Relaxed structures from a DFT study of interstitial O near the interface of SiO2 on Si(110)

They can include metastable forms and reference structures, such as a clean host or a free molecule. Learned potentials proposed many of the starting structures, and made any amorphous part.

A periodic cell (H6O74Si152), relaxed in HSE06:
232
Lattice="10.8886 0 0 0 11.5491 0 -0.1241 0.8352 31.0585" pbc="T T T"
Si 1.533 4.099 0.543
Si 1.515 0.316 0.64
Si 7.935 2.165 0.646
Si 7.966 6.083 0.646
Si 2.876 6.053 0.684
Si 1.446 7.902 0.697
Si 2.734 9.869 0.735
Si 6.633 0.216 0.85
Si 2.918 2.202 0.782
Si 8.069 9.93 0.819
Si 6.679 4.136 0.866
Si 6.695 8.034 0.875
Si 9.51 2.198 2.448
Si 0.036 4.113 2.441
Si 0.018 0.295 2.507
Si 9.525 6.035 2.455
Si -0.003 7.954 2.566
Si 9.549 9.905 2.627
Si 4.077 6.037 2.705
Si 4.003 9.88 2.715
Si 5.351 0.248 2.778
Si 4.062 2.206 2.801
Si 5.408 4.118 2.797
Si 5.387 7.989 2.788
Si 1.298 0.274 4.514
Si 8.189 2.189 4.459
Si 1.29 4.119 4.479
Si 8.193 6.034 4.458
Si 1.302 7.956 4.541
Si 6.825 0.263 4.585
Si 2.638 2.199 4.621
Si 6.842 4.114 4.609
Si 2.657 6.035 4.561
Si 6.835 7.961 4.606
Si 2.638 9.889 4.592
Si 8.185 9.891 4.559
Si 9.502 2.184 6.423
Si 10.851 4.114 6.427
Si 9.499 6.038 6.424
Si 5.426 0.264 6.481
Si 10.855 0.262 6.456
Si 4.06 2.19 6.49
Si 5.433 4.11 6.492
Si 4.059 6.03 6.461
Si 5.425 7.956 6.492
Si 10.857 7.955 6.476
Si 4.059 9.885 6.474
Si 9.509 9.883 6.491
Si 8.13 6.034 8.347
Si 1.344 0.255 8.373
Si 6.774 0.256 8.402
Si 2.7 2.183 8.397
Si 8.134 2.182 8.353
Si 1.338 4.107 8.353
Si 6.776 4.106 8.41
Si 2.704 6.029 8.385
Si 1.347 7.954 8.39
Si 6.768 7.955 8.419
Si 2.706 9.88 8.402
Si 8.129 9.877 8.396
Si 4.053 2.176 10.313
Si 9.504 2.176 10.271
Si -0.029 4.108 10.274
Si 5.413 4.102 10.326
Si 4.056 6.028 10.314
Si 9.5 6.033 10.258
Si -0.018 7.951 10.314
Si 5.414 7.953 10.346
Si 4.053 9.874 10.335
Si 9.503 9.87 10.303
Si -0.031 11.795 10.289
Si 5.412 11.8 10.32
Si 2.663 2.165 12.203
Si 8.138 2.173 12.191
Si 1.329 4.108 12.203
Si 6.783 4.102 12.234
Si 2.698 6.028 12.232
Si 8.14 6.031 12.175
Si 8.149 9.868 12.226
Si 1.32 11.783 12.219
Si 6.787 11.79 12.225
Si 1.329 7.946 12.259
Si 6.779 7.956 12.269
Si 2.693 9.871 12.263
Si 4.046 2.151 14.085
Si 9.517 2.168 14.092
Si -0.035 4.1 14.12
Si 5.384 4.066 14.132
Si 4.079 6.037 14.142
Si 9.485 6.022 14.088
Si -0.037 11.784 14.143
Si 5.42 11.803 14.139
Si -0.031 7.94 14.195
Si 5.423 7.965 14.213
Si 4.052 9.879 14.199
Si 9.495 9.859 14.155
Si 7.993 5.956 15.886
Si 2.727 2.149 16.003
Si 8.222 2.167 16.032
Si 6.725 4.006 16.049
Si 1.411 4.096 15.982
Si 2.718 6.03 16.048
Si 8.101 9.872 16.048
Si 6.798 11.817 16.044
Si 1.317 7.958 16.15
Si 2.686 9.88 16.138
Si 1.332 11.82 16.058
Si 6.726 7.947 16.192
Si 9.254 5.705 17.787
Si 4.04 2.092 17.939
Si 9.648 2.312 17.948
Si 0.136 4.203 17.91
Si 9.456 10.144 17.926
Si 5.397 3.973 18.026
Si 4.057 5.922 17.982
Si 5.447 11.759 17.965
Si 0.028 11.901 18.017
Si 5.292 7.893 18.148
Si -0.048 8.279 18.077
Si 4.001 9.935 18.123
O 9.604 7.204 18.245
O 8.242 5.179 18.941
H 3.136 2.087 19.127
O 8.576 2.525 19.189
O 0.966 4.398 19.334
O 3.118 5.915 19.327
O 8.559 10.22 19.312
O 6.366 11.702 19.327
O 0.897 11.595 19.384
O 6.222 3.734 19.451
O 3.159 10.289 19.508
O 6.067 7.659 19.595
Si 7.81 3.849 19.725
Si 1.906 5.373 20.23
Si 7.421 10.887 20.235
Si 0.414 8.069 20.354
Si 1.846 10.722 20.368
O 1.084 6.647 20.775
H 9.949 8.075 20.937
O 1.204 9.354 20.933
Si 6.116 8.196 21.111
O 6.709 9.696 21.063
O 8.25 4.04 21.244
O 8.03 11.936 21.298
O 2.483 4.568 21.494
O 2.058 11.598 21.69
O 4.643 8.262 21.795
O 6.972 7.211 22.087
O 3.111 2.186 22.446
O 4.952 4.039 22.392
Si 3.356 3.77 22.565
Si 8.71 4.575 22.681
O 9.165 6.138 22.721
Si 7.675 0.845 22.803
O 6.568 2.013 22.839
Si 2.105 1.04 22.957
O 9.959 3.719 23.213
Si 8.112 7.257 23.252
O 0.698 1.697 23.416
Si 6.07 3.435 23.408
Si 4.467 8.364 23.401
O 8.438 8.848 23.429
O 9.017 1.29 23.555
O 7.371 4.379 23.586
O 7.032 11.15 23.57
O 3.251 9.332 23.779
Si 10.201 2.299 23.954
O 4.111 6.898 24.008
O 5.856 8.909 24.04
O 2.94 4.146 24.092
Si 7.261 9.699 24.19
O 2.685 11.814 24.256
H 0.419 9.211 24.603
O 0.816 10.081 24.613
O 7.876 6.833 24.817
Si 2.408 10.301 24.763
O 5.338 3.313 24.855
Si 3.898 3.85 25.374
Si 3.617 6.732 25.545
O 10.119 2.548 25.561
O 2.014 6.979 25.654
O 7.632 9.915 25.746
O 10.305 7.159 25.946
O 9.084 4.888 26.139
O 4.026 5.279 26.128
Si 8.825 6.479 26.081
H 6.751 0.715 26.259
O 3.249 2.726 26.317
O 2.885 10.062 26.297
O 4.379 7.883 26.367
Si 9.478 3.445 26.746
Si 0.824 7.04 26.741
Si 6.815 10.893 26.764
O 5.338 10.308 26.941
Si 4.098 9.314 27.064
O 8.15 2.808 27.432
O 8.125 7.037 27.424
O 1.394 1.304 27.607
Si 2.662 2.289 27.744
O 0.91 5.759 27.69
O 1.033 8.302 27.71
O 10.503 3.59 27.992
O 7.512 10.866 28.219
O 9.89 12.02 28.377
O 2.189 3.626 28.529
O 9.71 9.423 28.527
O 3.769 1.498 28.621
Si 0.812 4.463 28.621
O 3.896 8.932 28.626
O 7.38 4.959 28.723
Si 7.468 3.364 28.793
Si 7.415 6.555 28.786
Si 0.565 12.116 28.776
O 5.951 2.843 28.882
O 5.908 7.144 28.871
Si 0.381 9.179 28.879
O 1.136 10.61 28.946
Si 8.95 10.801 28.898
Si 4.767 8.007 29.634
Si 4.819 2.06 29.709
O 8.315 2.932 30.117
O 8.287 6.985 30.095
O 0.693 1.319 30.204
O 0.568 4.865 30.167
O 0.495 8.511 30.34
O 3.753 7.022 30.427
O 8.836 10.881 30.5
O 5.533 0.894 30.567
O 4.012 3.027 30.72
O 5.526 8.989 30.662
H 3.552 10.701 30.653
H 5.591 5.029 30.798

A periodic cell (H6O74Si152, charge +1, net moment 1 μB), relaxed in HSE06:
232
Lattice="10.8886 0 0 0 11.5491 0 -0.1241 0.8352 31.0585" pbc="T T T"
Si 1.532 4.098 0.53
Si 1.514 0.316 0.626
Si 7.934 2.163 0.635
Si 7.966 6.082 0.636
Si 2.877 6.05 0.674
Si 1.444 7.902 0.686
Si 2.734 9.866 0.724
Si 6.631 0.215 0.842
Si 2.919 2.201 0.77
Si 8.071 9.929 0.808
Si 6.678 4.137 0.857
Si 6.693 8.036 0.867
Si 9.508 2.199 2.438
Si 0.038 4.11 2.43
Si 9.524 6.036 2.448
Si 0.019 0.292 2.498
Si -0.002 7.951 2.558
Si 9.547 9.907 2.619
Si 4.076 6.039 2.697
Si 3.999 9.882 2.706
Si 5.35 0.245 2.772
Si 4.059 2.208 2.793
Si 5.409 4.114 2.79
Si 5.388 7.986 2.784
Si 8.191 2.185 4.448
Si 8.195 6.03 4.45
Si 1.296 0.277 4.504
Si 1.288 4.122 4.468
Si 1.299 7.958 4.534
Si 6.821 0.265 4.579
Si 2.64 2.195 4.616
Si 6.84 4.117 4.604
Si 2.659 6.031 4.554
Si 6.832 7.964 4.603
Si 2.64 9.884 4.587
Si 8.187 9.888 4.552
Si 10.858 0.256 6.45
Si 9.499 2.188 6.415
Si 10.854 4.109 6.42
Si 9.497 6.041 6.418
Si 5.429 0.26 6.478
Si 4.057 2.193 6.487
Si 5.435 4.106 6.489
Si 4.056 6.033 6.458
Si 5.428 7.952 6.491
Si 10.859 7.95 6.472
Si 4.056 9.889 6.472
Si 9.506 9.887 6.486
Si 1.334 4.111 8.35
Si 8.134 6.028 8.345
Si 1.339 0.26 8.371
Si 6.772 0.259 8.401
Si 2.702 2.179 8.396
Si 8.139 2.176 8.35
Si 6.774 4.11 8.409
Si 2.706 6.025 8.384
Si 1.342 7.958 8.39
Si 6.766 7.958 8.42
Si 2.707 9.876 8.402
Si 8.133 9.872 8.396
Si 4.05 2.179 10.314
Si 9.502 2.181 10.273
Si -0.026 4.104 10.276
Si 5.417 4.097 10.328
Si 4.053 6.031 10.315
Si 9.498 6.036 10.261
Si -0.016 7.947 10.318
Si 5.417 7.948 10.349
Si 4.049 9.878 10.339
Si 9.499 9.873 10.307
Si -0.028 11.79 10.293
Si 5.415 11.795 10.323
Si 2.665 2.16 12.207
Si 8.14 2.17 12.196
Si 1.329 4.11 12.208
Si 6.78 4.105 12.239
Si 2.701 6.024 12.236
Si 8.141 6.028 12.178
Si 8.15 9.865 12.233
Si 1.317 11.785 12.224
Si 6.785 11.794 12.23
Si 1.326 7.947 12.266
Si 6.776 7.959 12.275
Si 2.695 9.866 12.27
Si 4.044 2.152 14.091
Si 9.515 2.17 14.098
Si -0.034 4.097 14.126
Si 5.383 4.062 14.137
Si 4.077 6.039 14.148
Si 9.483 6.023 14.093
Si 5.422 11.8 14.147
Si -0.03 7.938 14.203
Si 5.426 7.962 14.221
Si 4.052 9.88 14.208
Si 9.494 9.861 14.163
Si -0.036 11.782 14.151
Si 7.989 5.949 15.886
Si 2.727 2.149 16.011
Si 8.222 2.165 16.039
Si 1.41 4.098 15.988
Si 6.72 4.003 16.055
Si 2.718 6.03 16.053
Si 2.687 9.88 16.146
Si 8.104 9.869 16.057
Si 1.332 11.822 16.066
Si 6.798 11.816 16.052
Si 6.728 7.946 16.2
Si 1.317 7.961 16.158
Si 9.251 5.706 17.791
Si 4.039 2.091 17.949
Si 0.137 4.206 17.919
Si 9.457 10.147 17.937
Si 9.647 2.316 17.956
Si 5.394 3.973 18.037
Si 4.055 5.924 17.989
Si 5.447 11.758 17.975
Si 0.03 11.903 18.027
Si -0.05 8.277 18.086
Si 4.001 9.934 18.133
O 9.588 7.215 18.222
Si 5.293 7.892 18.157
O 8.24 5.182 18.942
H 3.129 2.082 19.13
O 8.571 2.529 19.189
O 0.97 4.399 19.336
O 3.11 5.925 19.325
O 8.556 10.219 19.315
O 6.371 11.705 19.329
O 0.903 11.598 19.387
O 6.222 3.737 19.456
O 3.155 10.283 19.511
O 6.071 7.659 19.598
Si 7.81 3.853 19.735
Si 1.908 5.373 20.239
Si 7.421 10.888 20.243
Si 0.409 8.063 20.366
Si 1.846 10.721 20.377
O 1.08 6.643 20.783
H 9.94 8.07 20.938
O 1.196 9.354 20.932
Si 6.117 8.195 21.118
O 6.705 9.697 21.064
O 8.258 4.045 21.247
O 8.034 11.939 21.299
O 2.494 4.566 21.492
O 2.063 11.596 21.694
O 4.641 8.259 21.794
O 6.976 7.21 22.086
O 3.12 2.185 22.441
O 4.96 4.04 22.394
Si 3.365 3.768 22.567
Si 8.718 4.579 22.687
O 9.17 6.141 22.724
Si 7.682 0.847 22.808
O 6.577 2.017 22.841
Si 2.114 1.041 22.96
O 9.967 3.721 23.213
Si 8.115 7.259 23.254
O 0.708 1.701 23.415
Si 6.078 3.437 23.412
Si 4.466 8.364 23.402
O 8.439 8.85 23.43
O 9.027 1.29 23.553
O 7.378 4.381 23.589
O 7.037 11.152 23.572
O 3.247 9.33 23.778
Si 10.21 2.3 23.953
O 4.116 6.897 24.009
O 5.855 8.913 24.036
O 2.946 4.143 24.092
Si 7.261 9.7 24.191
O 2.695 11.815 24.257
H 0.411 9.225 24.593
O 0.815 10.092 24.609
O 7.875 6.834 24.818
Si 2.408 10.302 24.761
O 5.344 3.315 24.858
Si 3.903 3.851 25.375
Si 3.621 6.732 25.545
O 10.126 2.548 25.56
O 2.018 6.98 25.651
O 7.628 9.915 25.749
O 10.307 7.159 25.943
O 9.087 4.888 26.138
O 4.027 5.279 26.131
Si 8.829 6.479 26.077
H 6.749 0.718 26.261
O 3.253 2.727 26.319
O 2.88 10.06 26.297
O 4.381 7.883 26.369
Si 9.481 3.444 26.74
Si 0.827 7.038 26.735
Si 6.81 10.895 26.762
O 5.332 10.313 26.944
Si 4.095 9.315 27.06
O 8.151 2.809 27.426
O 8.13 7.035 27.422
O 1.395 1.3 27.602
Si 2.662 2.287 27.74
O 0.914 5.756 27.685
O 1.033 8.298 27.711
O 10.501 3.587 27.992
O 7.506 10.865 28.221
O 9.887 12.018 28.37
O 2.187 3.619 28.535
O 9.706 9.419 28.527
O 3.765 1.494 28.623
Si 0.812 4.461 28.612
O 3.892 8.934 28.625
O 7.378 4.958 28.732
Si 7.47 3.364 28.784
Si 7.417 6.555 28.78
Si 0.562 12.113 28.767
O 5.954 2.838 28.881
O 5.911 7.146 28.872
Si 0.377 9.176 28.873
Si 8.947 10.8 28.89
O 1.131 10.607 28.951
Si 4.766 8.008 29.625
Si 4.82 2.056 29.701
O 8.317 2.931 30.112
O 8.289 6.987 30.093
O 0.687 1.317 30.199
O 0.566 4.865 30.162
O 0.49 8.507 30.338
O 3.755 7.02 30.424
O 8.838 10.885 30.496
O 5.529 0.889 30.566
H 3.558 10.703 30.648
O 4.02 3.026 30.721
O 5.518 8.988 30.664
H 5.583 5.027 30.795

A periodic cell (H12O147Si304), relaxed in HSE06:
463
Lattice="10.8886 11.5491 0 -10.8886 11.5491 0 -0.1241 0.8352 31.0585" pbc="T T T"
Si 1.531 4.103 0.543
Si 1.528 15.642 0.547
Si -9.377 11.866 0.639
Si 1.511 11.866 0.644
Si -2.957 13.716 0.649
Si -2.925 17.636 0.645
Si -2.929 6.087 0.657
Si 2.873 6.056 0.685
Si 1.44 7.903 0.696
Si -8.156 9.87 0.735
Si 2.73 9.869 0.737
Si 7.933 13.717 0.653
Si 2.869 17.596 0.692
Si 1.446 19.451 0.695
Si -2.827 9.932 0.82
Si 8.067 9.933 0.82
Si -4.262 11.769 0.85
Si 2.914 13.75 0.793
Si -7.976 13.754 0.783
Si -4.203 8.038 0.876
Si 6.693 8.038 0.874
Si 6.631 11.768 0.858
Si -4.211 15.689 0.866
Si 6.677 15.687 0.873
Si 0.034 4.121 2.442
Si 0.031 15.666 2.444
Si 0.015 0.299 2.508
Si -1.378 2.203 2.452
Si -1.367 6.041 2.463
Si 0.013 11.847 2.511
Si -1.382 13.75 2.452
Si -1.366 17.589 2.455
Si -0.006 7.96 2.567
Si -1.346 9.909 2.628
Si -0.003 19.507 2.564
Si -1.341 21.458 2.627
Si 4.076 6.041 2.706
Si -6.889 9.883 2.717
Si 4 9.882 2.718
Si 4.072 17.588 2.712
Si -5.507 7.992 2.792
Si 5.386 7.993 2.788
Si -5.541 11.801 2.78
Si 5.348 11.799 2.785
Si -6.829 13.759 2.8
Si 4.06 13.757 2.81
Si -5.483 15.672 2.798
Si 5.404 15.671 2.803
Si 1.289 4.127 4.478
Si -2.698 6.041 4.467
Si 1.3 7.962 4.542
Si -9.592 11.829 4.515
Si 1.296 11.828 4.518
Si -2.702 13.744 4.461
Si 8.188 13.745 4.46
Si 1.288 15.673 4.482
Si -2.697 17.589 4.46
Si 1.3 19.511 4.541
Si 2.656 6.042 4.561
Si -4.057 7.968 4.609
Si 6.833 7.968 4.607
Si -8.253 9.895 4.594
Si -2.706 9.898 4.563
Si 2.637 9.894 4.596
Si 8.184 9.898 4.56
Si -4.066 11.818 4.585
Si 6.824 11.818 4.588
Si -8.253 13.755 4.621
Si 2.635 13.753 4.629
Si -4.048 15.67 4.609
Si 6.84 15.669 4.613
Si 2.654 17.59 4.566
Si -1.388 2.192 6.424
Si -0.039 4.123 6.426
Si -1.39 6.046 6.432
Si -1.388 13.74 6.425
Si -0.039 15.67 6.43
Si -1.39 17.594 6.425
Si -0.035 0.27 6.457
Si 4.059 6.038 6.461
Si -5.464 7.965 6.497
Si -0.033 7.963 6.478
Si 5.425 7.965 6.494
Si -6.831 9.894 6.476
Si -1.381 9.891 6.495
Si 4.059 9.894 6.478
Si -5.464 11.821 6.481
Si -0.034 11.819 6.461
Si 5.426 11.822 6.484
Si -6.829 13.748 6.489
Si 4.059 13.748 6.498
Si -5.456 15.668 6.493
Si 5.432 15.668 6.496
Si 4.058 17.588 6.464
Si -0.034 19.512 6.476
Si -1.381 21.441 6.491
Si -2.759 17.592 8.349
Si 1.338 4.119 8.35
Si -2.758 6.045 8.358
Si 2.705 6.039 8.385
Si -4.12 7.966 8.423
Si 1.348 7.964 8.39
Si 6.769 7.965 8.42
Si -8.184 9.89 8.403
Si -2.758 9.888 8.401
Si 2.707 9.89 8.407
Si 8.128 9.888 8.396
Si -9.545 11.816 8.373
Si -4.115 11.815 8.402
Si 1.345 11.815 8.378
Si 6.774 11.817 8.405
Si -8.189 13.743 8.397
Si -2.754 13.739 8.355
Si 2.7 13.743 8.408
Si 8.134 13.742 8.353
Si -4.112 15.665 8.411
Si 1.338 15.666 8.356
Si 6.776 15.667 8.413
Si 2.703 17.588 8.387
Si 1.345 19.514 8.389
Si -1.386 2.19 10.27
Si -0.03 4.122 10.27
Si -1.388 6.048 10.272
Si 4.06 6.04 10.313
Si -5.474 7.965 10.349
Si -0.015 7.964 10.315
Si 5.417 7.965 10.347
Si -6.836 9.886 10.337
Si -1.38 9.883 10.309
Si 4.058 9.888 10.339
Si -5.476 11.81 10.319
Si -0.024 11.809 10.299
Si 5.414 11.814 10.324
Si -6.835 13.737 10.313
Si -1.383 13.736 10.272
Si 4.054 13.739 10.328
Si -5.474 15.662 10.327
Si -0.028 15.666 10.278
Si 5.413 15.665 10.328
Si -1.387 17.592 10.26
Si 4.056 17.59 10.314
Si -0.021 19.513 10.312
Si -1.385 21.433 10.301
Si -0.031 23.358 10.29
Si 1.329 4.125 12.195
Si -2.748 6.047 12.195
Si 2.702 6.043 12.23
Si -2.732 9.88 12.234
Si 8.149 9.886 12.223
Si -9.569 11.797 12.22
Si -4.096 11.799 12.221
Si 1.33 11.801 12.231
Si 6.784 11.805 12.232
Si -8.228 13.728 12.2
Si -2.748 13.732 12.193
Si 2.678 13.734 12.231
Si 8.137 13.737 12.191
Si -4.103 15.662 12.236
Si 1.329 15.666 12.209
Si 6.785 15.667 12.233
Si -2.745 17.59 12.178
Si 2.691 17.588 12.226
Si -4.111 7.971 12.274
Si 1.339 7.965 12.253
Si 6.787 7.97 12.267
Si -8.2 9.883 12.261
Si 2.701 9.888 12.268
Si 1.325 19.508 12.256
Si -1.368 2.185 14.085
Si -0.032 4.121 14.11
Si -1.392 6.054 14.108
Si 4.092 6.059 14.134
Si -5.469 11.811 14.126
Si -6.836 13.708 14.076
Si -1.371 13.725 14.095
Si 4.064 13.726 14.124
Si -5.504 15.628 14.131
Si -0.033 15.654 14.128
Si 5.409 15.652 14.143
Si -1.401 17.58 14.093
Si 4.067 17.597 14.135
Si -0.037 23.35 14.144
Si -5.484 7.976 14.206
Si -0.012 7.959 14.189
Si 5.434 7.985 14.209
Si -6.846 9.896 14.199
Si -1.387 9.871 14.168
Si 4.049 9.887 14.213
Si -0.025 11.799 14.156
Si 5.419 11.815 14.151
Si -0.04 19.508 14.188
Si -1.398 21.428 14.152
Si 1.459 4.109 15.931
Si -2.893 17.52 15.891
Si -2.817 6.043 15.972
Si 2.739 6.05 16.04
Si -2.818 9.883 16.042
Si 8.1 9.89 16.049
Si -4.103 11.834 16.035
Si -8.149 13.697 15.995
Si -2.681 13.727 16.026
Si 8.223 13.737 16.022
Si 1.414 15.641 15.994
Si 6.796 15.626 16.037
Si 2.691 17.599 16.03
Si -8.214 9.906 16.14
Si -9.575 11.844 16.073
Si 1.341 11.827 16.079
Si 6.795 11.835 16.055
Si 2.759 13.716 16.061
Si -4.168 15.572 16.05
Si 1.312 19.531 16.134
Si 1.308 7.949 16.159
Si -4.195 7.969 16.187
Si 6.729 7.962 16.193
Si 2.679 9.878 16.159
Si 0.187 4.245 17.836
Si -1.39 5.962 17.793
Si -1.625 17.221 17.781
Si -1.23 2.401 17.913
Si -1.484 9.956 17.947
Si -6.846 13.655 17.94
Si -1.266 13.78 17.948
Si 0.123 15.683 17.913
Si 4.03 17.503 17.947
Si -1.429 21.695 17.926
Si 4.058 5.943 17.992
Si -0.216 7.97 18.002
Si -5.441 11.771 17.963
Si -0.024 11.772 18.003
Si 5.454 11.781 17.99
Si 4.124 13.718 17.991
Si -5.494 15.538 18.031
Si 5.466 15.641 17.984
Si -0.004 23.49 18.038
Si -6.903 9.964 18.129
Si 3.996 9.95 18.144
Si -0.036 19.827 18.069
Si -5.624 7.919 18.153
Si 5.297 7.912 18.151
O -1.228 18.706 18.246
O -2.642 16.711 18.938
O -2.3 5.53 19.106
H -7.757 13.643 19.121
O 8.608 14.337 19.122
H 3.228 13.733 19.184
O -2.327 14.047 19.189
O 1.02 4.361 19.27
O 3.114 5.95 19.337
O -2.357 10.133 19.34
O 8.56 10.184 19.312
O -4.501 11.691 19.31
O 6.398 11.709 19.336
O 0.936 15.925 19.339
O 3.107 17.416 19.298
O -10.021 11.618 19.401
O 0.876 11.584 19.367
O 6.376 15.683 19.366
O -7.749 10.326 19.51
O 3.138 10.265 19.529
O -4.667 15.282 19.453
O -4.834 7.662 19.593
O 6.082 7.67 19.593
Si -2.931 4.158 19.693
Si -3.077 15.381 19.722
Si 1.907 5.342 20.209
Si -3.482 10.857 20.24
Si 7.441 10.874 20.239
Si 1.898 16.898 20.216
Si 0.276 7.926 20.286
Si 1.777 10.649 20.337
Si 0.426 19.615 20.345
Si -9.064 10.741 20.375
O 1.065 9.263 20.743
O 1.03 6.571 20.776
O 1.103 18.192 20.757
H -1.044 7.954 20.94
H -0.928 19.608 20.925
O 1.2 20.909 20.93
Si -4.794 8.184 21.117
Si 6.125 8.195 21.113
O -4.231 9.696 21.078
O 6.713 9.699 21.076
O -2.604 4.149 21.249
O -2.63 15.573 21.239
O -2.862 11.903 21.302
O 8.079 11.922 21.288
O 2.483 4.524 21.464
O 2.474 16.093 21.48
O 1.953 11.458 21.713
O -8.858 11.609 21.703
O -6.27 8.232 21.795
O 4.65 8.255 21.793
O -3.921 7.212 22.094
O -3.909 18.755 22.083
O 3.031 13.665 22.345
O 4.928 15.496 22.355
O -5.939 15.601 22.38
O -7.746 13.717 22.465
Si 3.329 15.24 22.523
Si -7.53 15.309 22.555
Si -2.178 4.614 22.713
Si -2.176 16.109 22.677
O -1.72 17.671 22.721
O -1.718 6.173 22.794
Si -3.243 12.386 22.795
Si 7.718 12.384 22.793
O -4.338 13.566 22.802
O 6.615 13.553 22.822
Si 2.048 12.523 22.921
Si -8.778 12.591 22.974
O -0.945 3.732 23.239
O -0.934 15.246 23.214
Si -2.801 7.28 23.281
Si -2.772 18.792 23.251
O 0.725 1.738 23.439
Si -6.452 8.347 23.399
Si 4.475 8.359 23.399
O -2.488 8.873 23.441
O 0.656 13.193 23.403
Si -4.825 14.983 23.392
Si 6.071 14.959 23.382
O -2.438 20.381 23.433
O 9.057 12.826 23.55
O -3.545 4.393 23.572
O 7.067 11.144 23.56
O -3.916 11.161 23.567
O -1.914 12.831 23.569
O -3.518 15.916 23.578
O -7.679 9.307 23.769
O 3.254 9.321 23.776
Si -0.677 2.312 23.967
O 4.118 6.894 24.008
O -5.072 8.91 24.044
O 5.863 8.913 24.033
Si -0.711 13.823 23.955
O 4.092 18.428 24.005
O 2.935 4.15 24.077
O 2.929 15.593 24.06
Si -3.674 9.715 24.195
Si 7.274 9.692 24.186
O 2.669 11.798 24.232
O -8.21 11.795 24.264
H 0.423 9.183 24.613
O 0.815 10.055 24.612
H 0.383 20.768 24.615
O 0.793 21.632 24.63
O -3.047 6.859 24.847
Si -8.5 10.282 24.765
Si 2.406 10.288 24.757
O 5.339 14.828 24.829
O -5.559 14.858 24.838
O -3.019 18.366 24.814
Si 3.893 15.348 25.346
Si -6.998 15.397 25.36
Si 3.613 6.73 25.542
Si 3.601 18.25 25.54
O -0.777 2.554 25.573
O 2.01 6.983 25.649
O -0.78 14.08 25.561
O -3.291 9.938 25.746
O 7.637 9.909 25.745
O 2 18.503 25.654
O -0.592 7.159 25.943
O -0.594 18.7 25.942
O -1.824 4.893 26.139
O 4.017 5.274 26.121
Si -2.076 6.488 26.091
O -1.807 16.425 26.141
O 4.001 16.784 26.09
Si -2.07 18.016 26.08
H 6.753 12.258 26.248
O -8.009 10.03 26.293
O 2.887 10.062 26.292
H -4.211 12.267 26.286
O 3.263 14.234 26.313
O -7.648 14.274 26.305
O -6.525 7.844 26.375
O 4.376 7.879 26.366
Si 0.818 7.043 26.736
Si -1.415 14.981 26.747
Si 0.811 18.58 26.741
Si -1.423 3.454 26.752
Si -4.108 10.895 26.781
Si 6.817 10.889 26.758
O 5.341 10.303 26.934
O -5.565 10.27 26.974
Si -6.807 9.277 27.07
Si 4.099 9.312 27.06
O -2.757 7.043 27.443
O -2.743 14.351 27.436
O 8.142 14.36 27.438
O -2.77 18.579 27.42
O 1.393 12.846 27.61
O -9.498 12.854 27.603
O 0.909 5.763 27.685
O 1.023 8.306 27.706
Si -8.231 13.841 27.736
Si 2.664 13.826 27.742
O 0.891 17.307 27.701
O 1.022 19.849 27.702
O -0.398 3.603 27.997
O -0.385 15.125 27.989
O -3.384 10.875 28.223
O 7.511 10.866 28.215
O -1.003 12.022 28.381
O 9.888 12.02 28.376
O 2.183 3.628 28.52
O -1.187 9.425 28.528
O 2.193 15.174 28.509
O -1.183 20.972 28.531
Si 0.809 4.469 28.618
O -7.02 8.898 28.632
O 3.896 8.934 28.623
O 3.765 13.041 28.632
O -7.122 13.053 28.613
Si 0.81 16.002 28.618
O -3.508 4.96 28.732
O -3.508 16.507 28.726
Si -3.474 6.557 28.799
Si -10.325 12.115 28.773
Si 0.56 12.115 28.781
Si -3.423 14.912 28.796
Si 7.462 14.915 28.801
Si -3.477 18.103 28.786
O -4.983 7.14 28.879
Si 0.372 9.179 28.879
Si -1.946 10.805 28.9
Si 8.947 10.803 28.898
O -4.942 14.396 28.884
O 5.943 14.397 28.889
O -4.985 18.691 28.871
Si 0.378 20.727 28.875
O 1.134 22.157 28.939
O 1.129 10.608 28.952
Si -6.13 7.993 29.643
Si 4.765 8.009 29.633
Si -6.076 13.613 29.707
Si 4.814 13.61 29.717
O -2.603 6.988 30.108
O -2.576 14.481 30.12
O 8.309 14.48 30.123
O -2.604 18.538 30.093
O 0.571 4.87 30.166
O -10.195 12.865 30.202
O 0.691 12.869 30.208
O 0.571 16.394 30.168
O 0.489 8.507 30.339
O 0.498 20.058 30.336
O 3.749 7.027 30.428
O 3.756 18.551 30.442
O -2.059 10.883 30.503
O 8.83 10.887 30.5
O -5.364 12.448 30.568
O 5.532 12.446 30.575
O -5.376 8.986 30.665
O 5.525 8.992 30.66
H -7.338 10.707 30.653
H 3.548 10.705 30.656
O -6.887 14.58 30.716
O 4.005 14.577 30.726
H -5.3 16.578 30.798
H 5.591 16.576 30.803
